Relaxed structures from a DFT study of interstitial H near the interface of Al2O3 on 4H-SiC(0001)

They can include metastable forms and reference structures, such as a clean host or a free molecule. Learned potentials proposed many of the starting structures, and made any amorphous part.

A periodic cell (Al50C75H5O81Si75, charge +1), relaxed in r2SCAN:
286
Lattice="11.0974 0 0 -0.4268 11.0892 0 0.2194 0.2714 24.2736" pbc="T T T"
C 8.161 0.783 0.127
C 10.313 3.066 0.221
C 7.303 3.735 0.212
C 4.267 4.424 0.171
C 6.47 6.643 0.227
C 0.423 8.193 0.205
C 5.569 9.615 0.182
C 0.044 0.075 0.291
C 5.161 1.504 0.315
C 3.416 7.5 0.278
C 8.662 8.899 0.265
C 2.574 10.461 0.287
C 2.198 2.321 0.378
C 1.278 5.222 0.371
C 9.446 5.967 0.426
Si 6.471 0.252 0.804
Si 8.593 2.508 0.788
Si 5.596 3.258 0.836
Si 4.726 6.175 0.762
Si 6.876 8.388 0.79
Si 0.443 1.826 0.881
Si 7.718 5.437 0.899
Si 1.689 7.002 0.862
Si 3.909 9.194 0.901
Si 0.858 9.882 0.881
Si 8.986 10.67 0.853
Si 3.478 1.059 0.979
Si 2.624 4.043 0.996
Si 10.692 4.727 1.047
Si 9.901 7.686 0.987
C 6.46 0.286 2.727
C 8.59 2.512 2.727
C 5.594 3.26 2.748
C 4.727 6.215 2.707
C 6.897 8.429 2.716
C 3.464 1.048 2.825
C 0.481 1.793 2.779
C 2.608 4.016 2.845
C 7.724 5.463 2.79
C 1.741 6.959 2.775
C 9.872 7.696 2.845
C 3.882 9.193 2.778
C 0.904 9.914 2.777
C 9.014 10.657 2.757
C 10.708 4.732 2.882
Si 1.747 0.548 3.412
Si 9.859 1.293 3.39
Si 6.883 2.019 3.361
Si 3.905 2.781 3.425
Si 8.987 4.226 3.428
Si 6.01 4.987 3.384
Si 3.039 5.752 3.409
Si 8.151 7.195 3.406
Si 5.178 7.938 3.356
Si 2.179 8.683 3.407
Si 10.29 9.431 3.417
Si 7.308 10.152 3.376
Si 4.337 10.901 3.408
Si 0.901 3.502 3.453
Si 0.052 6.47 3.457
C 1.755 0.55 5.305
C 9.863 1.294 5.296
C 6.877 2.024 5.277
C 3.898 2.773 5.311
C 0.907 3.504 5.333
C 9.002 4.24 5.32
C 6.018 4.991 5.29
C 3.043 5.74 5.307
C 0.055 6.468 5.339
C 8.155 7.205 5.307
C 5.176 7.943 5.275
C 2.187 8.686 5.306
C 10.295 9.432 5.311
C 7.308 10.155 5.286
C 4.326 10.901 5.298
Si 6.458 0.299 5.912
Si 3.469 1.042 5.913
Si 0.474 1.777 5.926
Si 8.575 2.517 5.922
Si 5.608 3.265 5.912
Si 2.62 4.01 5.922
Si 10.716 4.738 5.935
Si 7.727 5.482 5.925
Si 4.751 6.226 5.921
Si 1.765 6.965 5.937
Si 9.863 7.705 5.931
Si 6.876 8.436 5.924
Si 3.901 9.176 5.917
Si 0.906 9.915 5.928
Si 9.01 10.658 5.921
C 6.452 0.298 7.807
C 3.472 1.044 7.798
C 0.48 1.777 7.816
C 8.571 2.521 7.819
C 5.609 3.272 7.806
C 2.622 4.009 7.811
C 10.722 4.738 7.824
C 7.742 5.488 7.819
C 4.756 6.226 7.822
C 1.769 6.962 7.827
C 9.868 7.707 7.821
C 6.876 8.437 7.827
C 3.901 9.182 7.82
C 0.911 9.909 7.821
C 9.011 10.661 7.818
Si 8.145 0.792 8.443
Si 5.182 1.543 8.42
Si 2.2 2.278 8.411
Si 10.283 3.005 8.421
Si 4.33 4.499 8.435
Si 1.338 5.236 8.429
Si 9.449 5.985 8.45
Si 3.48 7.461 8.448
Si 2.618 10.415 8.442
Si 10.727 11.136 8.438
Si 7.306 3.777 8.45
Si 6.467 6.708 8.466
Si 0.48 8.184 8.451
Si 8.583 8.935 8.453
Si 5.605 9.669 8.473
C 8.126 0.792 10.348
C 5.178 1.555 10.295
C 2.208 2.287 10.311
C 10.272 2.996 10.315
C 4.322 4.496 10.349
C 1.344 5.23 10.333
C 9.479 5.992 10.349
C 8.585 8.944 10.342
C 2.619 10.428 10.347
C 10.734 11.129 10.348
C 7.304 3.795 10.367
C 6.48 6.693 10.372
C 3.481 7.465 10.352
C 0.493 8.175 10.358
C 5.604 9.666 10.403
Si 0.497 1.782 10.847
Si 3.49 1.067 10.932
Si 8.542 2.515 10.893
Si 5.599 3.265 10.949
Si 2.615 4.008 10.888
Si 10.734 4.724 10.906
Si 1.782 6.944 10.942
Si 8.996 10.671 10.935
Si 6.412 0.318 10.995
Si 7.8 5.51 11.03
Si 4.764 6.225 10.951
Si 9.871 7.73 10.973
Si 6.889 8.415 11.023
Si 3.892 9.191 10.973
Si 0.926 9.895 10.959
H 0.621 1.835 12.347
O 10.777 4.535 12.534
H 4.681 6.182 12.455
O 6.198 0.436 12.637
O 3.588 1.152 12.601
O 8.384 2.531 12.55
O 5.522 3.191 12.619
O 2.57 3.985 12.6
O 1.931 6.924 12.611
O 9.76 7.889 12.637
O 6.937 8.218 12.617
O 3.753 9.309 12.638
O 0.93 9.697 12.61
O 9.062 10.762 12.575
O 8.114 5.586 12.675
Al 4.252 10.954 13.538
Al 3.861 2.868 13.617
Al 0.811 3.456 13.644
Al 9.201 4.133 13.603
Al 8.138 7.401 13.605
Al 2.153 8.56 13.604
Al 6.853 2.325 13.715
Al 10.085 9.453 13.664
Al 9.604 1.105 13.856
Al 2.691 5.655 13.89
O 10.35 2.704 14.036
O 10.506 11.142 14.378
O 2.123 2.293 14.462
O 7.965 1.041 14.608
O 5.018 1.838 14.612
O 7.656 3.745 14.606
O 8.689 8.899 14.64
O 2.723 10.234 14.62
O 3.957 4.484 14.667
O 1.274 4.871 14.673
O 2.976 7.261 14.725
O 0.492 8.851 14.799
Al 0.97 10.645 14.898
O 9.718 5.241 14.962
O 7.593 6.807 15.24
O 5.177 10.458 15.168
H 2.012 2.538 15.392
Al 7.917 5.119 15.738
Al 6.715 11.193 15.809
Al 0.121 5.443 15.893
Al 3.846 9.613 16.102
Al 4.772 1.364 16.287
Al 8.12 8.376 16.254
Al 4.432 4.426 16.385
Al 2.831 7.191 16.495
O 10.625 2.218 16.633
O 0.961 6.865 16.581
O 0.561 10.688 16.635
Al 0.35 8.562 16.685
O 6.205 4.395 16.769
O 2.289 8.902 16.846
O 6.42 1.422 16.892
O 4.517 8.012 16.863
O 7.375 10.021 16.926
O 3.464 11.128 17.036
O 3.984 2.779 17.06
O 3.23 5.541 17.215
O 9.683 8.449 17.159
O 8.902 5.066 17.282
O 0.384 4.599 17.495
Al 0.14 0.941 17.559
Al 6.83 2.984 17.74
Al 10.024 3.484 17.695
O 7.276 7.433 17.713
Al 1.896 10.471 17.868
O 8.466 2.69 18.23
Al 5.622 7.78 18.238
O 1.813 1.125 18.338
Al 1.844 5.151 18.362
Al 8.637 6.456 18.355
Al 3.252 2.133 18.56
O 0.558 9.045 18.61
O 9.633 11.171 18.619
Al 7.115 10.312 18.722
O 5.525 9.491 18.887
Al 9.868 9.095 19.016
O 2.368 3.569 19.189
O 10.625 2.609 19.254
O 4.577 1.2 19.447
Al 9.133 1.476 19.441
O 6.085 3.473 19.371
O 9.811 7.228 19.416
O 2.672 10.001 19.351
O 5.342 6.464 19.527
O 7.334 0.801 19.583
O 1.67 6.417 19.64
O 8.144 9.257 19.639
Al 4.287 10.481 19.668
O 8.109 5.501 19.757
Al 1.761 8.41 19.834
Al 6.449 5.117 19.959
Al 1.007 2.828 20.106
Al 5.895 2.044 20.461
O 3.353 8.116 20.607
Al 9.424 6.275 20.919
O 10.183 9.685 20.95
O 1.514 1.351 21.029
Al 4.41 6.892 21.076
O 9.604 1.158 21.228
O 0.684 4.169 21.187
Al 1.501 5.8 21.407
Al 8.496 9.17 21.429
O 4.496 10.326 21.429
Al 11.143 0.253 21.487
O 1.348 9.1 21.514
O 4.407 2.537 21.608
O 3.41 5.462 21.596
O 11.025 6.84 21.719
O 8.281 7.379 21.727
O 7.19 2.34 21.795
O 6.434 5.144 21.792
O 5.721 7.879 21.856
O 9.248 4.682 22.011
Al 3.008 9.331 22.04
O 7.256 10.355 21.982
Al 2.964 1.431 22.129
Al 8.241 0.94 22.391
Al 7.654 3.954 22.517
Al -0.014 8.513 22.526
Al 5.736 9.598 22.488
Al 3.926 4.055 22.612
Al 6.874 6.78 22.574
Al 10.843 4.191 22.729
O 2.75 10.953 23.039
O 0.397 0.349 23.14
O 3.512 8.039 23.121
O 9.359 9.144 23.124
O 2.587 2.813 23.175
O 1.22 5.255 23.216
H 5.355 1.765 23.495
H 9.717 6.285 23.611

A periodic cell (Al50C75H5O81Si75, charge +1), relaxed in r2SCAN:
286
Lattice="11.0974 0 0 -0.4268 11.0892 0 0.2194 0.2714 24.2736" pbc="T T T"
C 8.17 0.784 0.129
C 10.318 3.063 0.221
C 7.308 3.734 0.215
C 4.274 4.425 0.175
C 6.476 6.644 0.228
C 0.433 8.191 0.215
C 5.578 9.616 0.181
C 0.052 0.077 0.298
C 5.167 1.503 0.315
C 3.422 7.496 0.273
C 8.674 8.9 0.26
C 2.581 10.46 0.293
C 2.205 2.321 0.379
C 1.284 5.218 0.372
C 9.452 5.965 0.426
Si 6.477 0.253 0.808
Si 8.599 2.508 0.795
Si 5.601 3.257 0.843
Si 4.732 6.175 0.767
Si 6.885 8.388 0.791
Si 0.451 1.826 0.888
Si 7.723 5.437 0.905
Si 1.698 6.998 0.868
Si 3.917 9.191 0.902
Si 0.866 9.883 0.89
Si 8.994 10.669 0.858
Si 3.485 1.058 0.985
Si 2.631 4.04 1.003
Si 9.907 7.684 0.992
Si 10.697 4.725 1.05
C 6.463 0.285 2.727
C 8.595 2.511 2.728
C 4.73 6.214 2.707
C 6.902 8.428 2.713
C 3.468 1.047 2.829
C 0.487 1.793 2.781
C 5.597 3.258 2.75
C 2.613 4.014 2.849
C 7.727 5.461 2.791
C 1.746 6.955 2.776
C 9.876 7.695 2.845
C 3.885 9.191 2.776
C 0.909 9.913 2.78
C 9.018 10.656 2.757
C 10.713 4.729 2.882
Si 1.751 0.547 3.42
Si 9.864 1.292 3.395
Si 6.887 2.018 3.366
Si 3.909 2.779 3.435
Si 8.992 4.224 3.432
Si 6.013 4.986 3.388
Si 3.042 5.749 3.417
Si 8.155 7.194 3.408
Si 5.181 7.937 3.359
Si 2.182 8.68 3.412
Si 10.294 9.43 3.421
Si 7.311 10.152 3.378
Si 4.339 10.899 3.413
Si 0.905 3.501 3.461
Si 0.056 6.466 3.461
C 1.758 0.548 5.311
C 9.869 1.292 5.297
C 6.88 2.022 5.277
C 3.9 2.77 5.319
C 0.91 3.502 5.338
C 9.005 4.237 5.32
C 6.018 4.989 5.289
C 3.043 5.735 5.312
C 0.056 6.464 5.339
C 8.156 7.204 5.302
C 5.175 7.941 5.273
C 2.187 8.68 5.308
C 10.298 9.431 5.309
C 7.308 10.154 5.282
C 4.324 10.898 5.302
Si 6.457 0.296 5.913
Si 3.468 1.041 5.927
Si 0.478 1.776 5.938
Si 8.58 2.514 5.925
Si 5.612 3.263 5.918
Si 2.62 4.005 5.938
Si 10.718 4.734 5.946
Si 7.728 5.48 5.922
Si 4.75 6.224 5.925
Si 1.763 6.958 5.947
Si 9.866 7.703 5.93
Si 6.876 8.434 5.92
Si 3.897 9.172 5.925
Si 0.909 9.911 5.935
Si 9.011 10.656 5.92
C 6.446 0.293 7.803
C 3.468 1.044 7.815
C 0.484 1.775 7.826
C 8.578 2.515 7.816
C 5.616 3.268 7.809
C 2.62 4.002 7.825
C 10.721 4.734 7.831
C 7.74 5.488 7.807
C 4.753 6.225 7.819
C 1.763 6.952 7.835
C 9.869 7.706 7.81
C 6.873 8.434 7.814
C 3.892 9.176 7.826
C 0.914 9.905 7.824
C 9.01 10.656 7.808
Si 8.141 0.786 8.434
Si 5.18 1.539 8.427
Si 2.196 2.276 8.448
Si 10.288 3.001 8.44
Si 7.321 3.777 8.444
Si 4.332 4.497 8.437
Si 9.445 5.987 8.445
Si 8.58 8.929 8.44
Si 10.726 11.133 8.438
Si 1.335 5.225 8.457
Si 6.464 6.706 8.459
Si 3.469 7.451 8.459
Si 0.477 8.18 8.456
Si 5.599 9.661 8.464
Si 2.615 10.416 8.46
C 8.116 0.778 10.331
C 5.18 1.556 10.307
C 10.274 2.989 10.33
C 4.335 4.491 10.336
C 9.465 6.004 10.321
C 8.574 8.934 10.322
C 10.727 11.12 10.328
C 2.2 2.287 10.365
C 7.335 3.799 10.357
C 1.336 5.21 10.364
C 6.474 6.697 10.354
C 3.46 7.446 10.365
C 0.486 8.171 10.359
C 5.586 9.652 10.381
C 2.615 10.434 10.377
Si 0.478 1.766 10.908
Si 8.553 2.498 10.884
Si 5.639 3.275 10.896
Si 2.63 4.011 10.942
Si 10.702 4.733 10.944
Si 8.992 10.654 10.894
Si 6.403 0.294 10.986
Si 3.49 1.083 10.974
Si 7.799 5.533 11.028
Si 4.768 6.219 10.953
Si 1.754 6.923 10.965
Si 9.861 7.725 10.967
Si 6.876 8.417 11.005
Si 3.877 9.168 10.968
Si 0.909 9.892 10.961
H 0.514 1.712 12.387
H 4.731 6.186 12.447
O 8.405 2.422 12.546
O 10.617 4.699 12.533
O 9.044 10.728 12.536
O 6.164 0.344 12.621
O 5.662 3.237 12.577
O 2.791 4.041 12.632
O 1.832 6.879 12.638
O 9.742 7.906 12.632
O 6.91 8.264 12.607
O 3.733 9.261 12.635
O 0.891 9.702 12.617
O 3.63 1.208 12.666
O 8.049 5.659 12.678
Al 4.116 3.017 13.512
Al 4.228 10.865 13.482
Al 9.309 4.213 13.614
Al 8.112 7.425 13.572
Al 2.066 8.509 13.641
Al 9.522 1.087 13.699
Al 10.09 9.473 13.664
Al 6.92 2.387 13.758
Al 2.534 5.456 13.919
O 10.261 2.671 14.081
O 10.429 11.171 14.392
O 7.957 1.048 14.603
O 5.151 2.025 14.643
O 7.731 3.798 14.593
O 8.675 8.919 14.633
O 2.722 10.181 14.616
O 3.936 4.441 14.723
O 2.863 7.12 14.729
O 0.479 8.912 14.817
Al 0.97 10.813 14.898
O 1.893 1.645 14.982
O 1.253 4.554 14.976
O 9.764 5.26 15.049
Al 0.547 2.881 15.057
O 7.61 6.821 15.242
O 5.135 10.573 15.193
Al 7.937 5.146 15.746
H 2.433 1.813 15.768
Al 6.736 11.195 15.799
Al 0.123 5.52 16.001
Al 3.812 9.654 16.095
Al 4.847 1.353 16.242
Al 8.127 8.381 16.238
Al 4.444 4.411 16.412
Al 2.832 7.196 16.489
O 10.895 2.425 16.627
O 0.961 6.927 16.603
Al 0.344 8.632 16.67
O 0.527 10.716 16.67
O 6.228 4.39 16.776
O 4.518 8.038 16.824
O 6.467 1.413 16.92
O 2.295 8.924 16.863
O 7.367 10.012 16.913
O 3.44 11.179 17.018
O 4.007 2.753 17.057
O 9.679 8.444 17.173
O 8.9 5.091 17.322
O 3.249 5.554 17.256
Al 0.183 1.011 17.634
Al 6.866 2.983 17.739
O 0.359 4.726 17.655
O 7.266 7.444 17.714
Al 10.035 3.61 17.79
Al 1.895 10.483 17.871
O 8.536 2.685 18.178
Al 5.609 7.791 18.22
O 1.845 1.153 18.355
Al 1.902 5.179 18.435
Al 8.632 6.502 18.374
Al 3.311 2.125 18.571
O 0.563 9.068 18.624
O 9.606 11.219 18.553
Al 7.119 10.317 18.705
O 5.526 9.502 18.881
Al 9.881 9.085 19.019
O 10.699 2.55 19.183
O 2.417 3.57 19.203
Al 9.134 1.464 19.437
O 6.131 3.475 19.371
O 9.821 7.242 19.439
O 2.668 10.041 19.363
O 4.615 1.195 19.46
O 5.339 6.476 19.526
O 7.364 0.817 19.567
O 8.157 9.275 19.628
O 1.7 6.452 19.686
Al 4.295 10.473 19.69
O 8.117 5.518 19.765
Al 1.774 8.434 19.844
Al 6.455 5.134 19.961
Al 1.05 2.828 20.11
Al 5.913 2.054 20.473
O 3.388 8.165 20.592
Al 9.429 6.284 20.937
O 10.19 9.723 20.922
O 1.533 1.355 21.035
Al 4.411 6.916 21.087
O 9.625 1.19 21.215
O 0.674 4.174 21.167
Al 1.503 5.811 21.434
Al 8.515 9.184 21.425
O 4.513 10.347 21.447
Al 11.157 0.266 21.497
O 1.356 9.091 21.527
O 4.42 2.552 21.605
O 3.417 5.476 21.602
O 11.026 6.842 21.739
O 8.284 7.393 21.729
O 7.206 2.345 21.794
O 6.441 5.153 21.792
O 5.733 7.896 21.858
O 9.253 4.683 22.008
O 7.277 10.371 21.974
Al 2.986 1.437 22.139
Al 3.018 9.342 22.053
Al 8.263 0.953 22.397
Al 7.657 3.962 22.526
Al 5.759 9.613 22.493
Al 3.935 4.067 22.62
Al 6.878 6.792 22.579
Al 0.005 8.504 22.555
Al 10.846 4.184 22.731
O 2.749 10.956 23.041
O 0.395 0.363 23.146
O 3.511 8.024 23.111
O 9.381 9.152 23.115
O 2.598 2.818 23.175
O 1.228 5.242 23.214
H 5.362 1.765 23.495
H 9.722 6.283 23.613

A periodic cell (Al50C75H5O81Si75, charge +1), relaxed in r2SCAN:
286
Lattice="11.0974 0 0 -0.4268 11.0892 0 0.2194 0.2714 24.2736" pbc="T T T"
C 8.169 0.779 0.124
C 10.318 3.059 0.215
C 7.307 3.73 0.209
C 4.273 4.421 0.174
C 6.476 6.64 0.221
C 0.432 8.187 0.211
C 5.576 9.611 0.176
C 0.05 0.07 0.298
C 5.166 1.499 0.312
C 3.422 7.491 0.273
C 8.671 8.896 0.256
C 2.581 10.456 0.293
C 2.204 2.317 0.378
C 1.282 5.215 0.376
C 9.451 5.961 0.422
Si 6.476 0.248 0.805
Si 8.598 2.503 0.791
Si 5.601 3.253 0.84
Si 4.732 6.171 0.766
Si 6.883 8.384 0.789
Si 0.45 1.821 0.885
Si 7.722 5.433 0.901
Si 1.697 6.995 0.868
Si 3.916 9.187 0.901
Si 0.865 9.879 0.89
Si 8.992 10.665 0.857
Si 3.484 1.054 0.985
Si 2.629 4.036 1.003
Si 10.694 4.721 1.049
Si 9.905 7.68 0.989
C 6.462 0.281 2.724
C 8.593 2.507 2.723
C 5.596 3.254 2.747
C 4.729 6.21 2.704
C 6.9 8.424 2.71
C 3.466 1.044 2.827
C 0.484 1.788 2.778
C 2.611 4.01 2.847
C 7.725 5.457 2.786
C 1.744 6.951 2.773
C 9.874 7.691 2.841
C 3.884 9.187 2.774
C 0.907 9.909 2.778
C 9.015 10.652 2.755
C 10.71 4.725 2.879
Si 1.749 0.544 3.418
Si 9.862 1.288 3.393
Si 6.886 2.013 3.364
Si 3.908 2.775 3.434
Si 8.989 4.22 3.431
Si 6.012 4.981 3.386
Si 3.041 5.745 3.414
Si 8.153 7.189 3.406
Si 5.18 7.932 3.357
Si 2.181 8.676 3.411
Si 10.292 9.426 3.419
Si 7.309 10.147 3.377
Si 4.338 10.895 3.412
Si 0.903 3.497 3.459
Si 0.053 6.463 3.459
C 1.755 0.544 5.307
C 9.865 1.289 5.294
C 6.878 2.018 5.275
C 3.899 2.766 5.316
C 0.907 3.498 5.334
C 9.002 4.233 5.317
C 6.016 4.985 5.286
C 3.041 5.731 5.308
C 0.053 6.461 5.335
C 8.153 7.199 5.299
C 5.174 7.937 5.27
C 2.185 8.676 5.304
C 10.294 9.427 5.306
C 7.306 10.149 5.279
C 4.323 10.895 5.299
Si 6.456 0.293 5.913
Si 3.466 1.037 5.925
Si 0.476 1.773 5.936
Si 8.577 2.51 5.926
Si 5.61 3.259 5.918
Si 2.618 4.001 5.935
Si 10.715 4.731 5.942
Si 7.725 5.476 5.923
Si 4.749 6.219 5.923
Si 1.761 6.955 5.942
Si 9.862 7.699 5.928
Si 6.875 8.43 5.92
Si 3.896 9.168 5.921
Si 0.906 9.908 5.931
Si 9.008 10.653 5.919
C 6.446 0.29 7.803
C 3.466 1.04 7.81
C 0.481 1.772 7.821
C 8.574 2.513 7.817
C 5.613 3.264 7.808
C 2.618 3.997 7.821
C 10.718 4.732 7.825
C 7.737 5.483 7.808
C 4.75 6.22 7.816
C 1.76 6.948 7.826
C 9.864 7.704 7.807
C 6.871 8.431 7.812
C 3.89 9.171 7.82
C 0.91 9.902 7.818
C 9.006 10.655 7.807
Si 8.14 0.785 8.441
Si 5.178 1.535 8.425
Si 2.192 2.271 8.444
Si 10.285 2.999 8.437
Si 4.329 4.492 8.437
Si 1.332 5.221 8.448
Si 9.442 5.984 8.444
Si 0.474 8.175 8.448
Si 8.577 8.929 8.442
Si 10.722 11.13 8.434
Si 7.316 3.774 8.451
Si 6.461 6.704 8.459
Si 3.467 7.446 8.451
Si 5.597 9.657 8.462
Si 2.612 10.411 8.451
C 8.115 0.781 10.344
C 5.178 1.549 10.302
C 10.274 2.99 10.323
C 4.328 4.485 10.337
C 9.462 6.002 10.319
C 0.483 8.165 10.348
C 8.571 8.937 10.325
C 10.724 11.118 10.32
C 2.197 2.279 10.361
C 7.327 3.796 10.369
C 1.334 5.207 10.351
C 6.468 6.697 10.355
C 3.456 7.44 10.354
C 5.583 9.649 10.376
C 2.611 10.426 10.364
Si 0.472 1.761 10.905
Si 8.557 2.503 10.893
Si 5.627 3.267 10.911
Si 2.62 4.005 10.935
Si 10.704 4.732 10.938
Si 4.762 6.215 10.948
Si 0.903 9.887 10.945
Si 8.994 10.657 10.911
Si 6.401 0.289 10.988
Si 3.49 1.071 10.959
Si 7.796 5.534 11.033
Si 1.75 6.919 10.951
Si 9.858 7.725 10.965
Si 6.873 8.418 11.005
Si 3.872 9.159 10.956
H 0.496 1.713 12.383
H 4.708 6.185 12.444
O 10.643 4.694 12.529
O 9.072 10.753 12.549
O 6.159 0.325 12.623
O 8.447 2.46 12.563
O 5.62 3.205 12.586
O 2.752 4.032 12.628
O 1.831 6.869 12.626
O 9.749 7.912 12.624
O 6.91 8.272 12.608
O 3.725 9.244 12.62
O 0.88 9.699 12.595
O 3.639 1.176 12.653
O 8.049 5.676 12.674
Al 4.021 2.923 13.525
Al 4.221 10.818 13.455
Al 9.351 4.179 13.614
Al 8.132 7.443 13.56
Al 9.571 1.108 13.728
Al 1.989 8.531 13.654
Al 10.149 9.482 13.683
Al 6.919 2.415 13.762
Al 2.554 5.498 13.85
O 10.33 2.691 14.136
O 10.477 11.177 14.404
O 7.967 1.066 14.6
O 7.754 3.81 14.586
O 8.693 8.936 14.623
O 2.708 10.187 14.6
O 5.169 2.09 14.686
O 3.95 4.46 14.672
O 2.853 7.136 14.716
O 0.458 8.813 14.779
O 2.031 1.731 14.895
Al 1.08 11.105 14.883
O 9.774 5.297 15.008
Al 0.696 2.842 15.072
O 1.338 4.621 15.098
O 7.617 6.84 15.237
O 5.112 10.565 15.175
Al 7.975 5.165 15.718
Al 6.718 11.205 15.777
Al 0.068 5.558 16.02
Al 3.787 9.663 16.08
Al 4.78 1.336 16.227
Al 8.131 8.4 16.219
Al 4.6 4.261 16.268
H 2.438 4.966 16.325
Al 2.765 7.253 16.454
O 10.945 2.435 16.64
O 0.941 6.947 16.638
Al 0.327 8.684 16.602
O 0.557 10.726 16.629
O 6.296 4.375 16.759
O 2.278 8.945 16.836
O 6.427 1.382 16.908
O 4.455 7.955 16.869
O 7.351 10.014 16.891
O 4.088 2.768 17.111
O 3.048 5.378 17.051
O 3.448 11.153 17.052
O 9.678 8.474 17.162
O 8.934 5.11 17.294
Al 0.208 0.995 17.592
Al 6.859 2.93 17.733
O 0.323 4.74 17.668
O 7.262 7.447 17.71
Al 10.032 3.588 17.776
Al 1.886 10.48 17.876
O 8.536 2.662 18.135
Al 5.607 7.78 18.227
O 1.835 1.138 18.388
Al 8.633 6.505 18.361
Al 1.8 5.14 18.517
O 9.629 11.229 18.537
Al 3.304 2.113 18.558
O 0.568 9.095 18.618
Al 7.112 10.317 18.682
O 5.523 9.492 18.868
Al 9.885 9.095 18.999
O 10.666 2.588 19.216
O 2.396 3.559 19.202
Al 9.144 1.46 19.424
O 6.143 3.464 19.363
O 9.825 7.245 19.422
O 2.678 10.024 19.357
O 7.366 0.818 19.547
O 4.607 1.194 19.471
O 5.317 6.448 19.512
O 8.16 9.288 19.609
O 8.119 5.515 19.745
O 1.708 6.45 19.688
Al 4.298 10.475 19.679
Al 1.767 8.458 19.847
Al 6.46 5.122 19.952
Al 1.034 2.803 20.122
Al 5.909 2.054 20.473
O 3.371 8.146 20.602
Al 9.434 6.285 20.922
O 10.189 9.71 20.919
O 1.529 1.345 21.049
Al 4.407 6.907 21.091
O 9.625 1.171 21.208
O 0.689 4.177 21.166
Al 8.511 9.181 21.41
O 4.513 10.333 21.438
Al 11.156 0.25 21.498
Al 1.511 5.815 21.457
O 1.353 9.111 21.529
O 4.421 2.554 21.606
O 3.414 5.469 21.604
O 11.034 6.847 21.727
O 8.283 7.39 21.71
O 7.209 2.34 21.788
O 6.447 5.148 21.782
O 5.734 7.886 21.844
O 9.257 4.684 21.997
O 7.272 10.365 21.963
Al 2.989 1.432 22.14
Al 3.02 9.339 22.055
Al 8.264 0.944 22.392
Al 7.661 3.957 22.52
Al 5.758 9.606 22.488
Al 3.935 4.061 22.625
Al 6.883 6.787 22.572
Al 0 8.511 22.551
Al 10.846 4.183 22.727
O 2.757 10.954 23.041
O 0.389 0.341 23.146
O 3.513 8.017 23.109
O 9.373 9.143 23.109
O 2.597 2.815 23.173
O 1.225 5.244 23.217
H 5.362 1.76 23.492
H 9.721 6.279 23.608
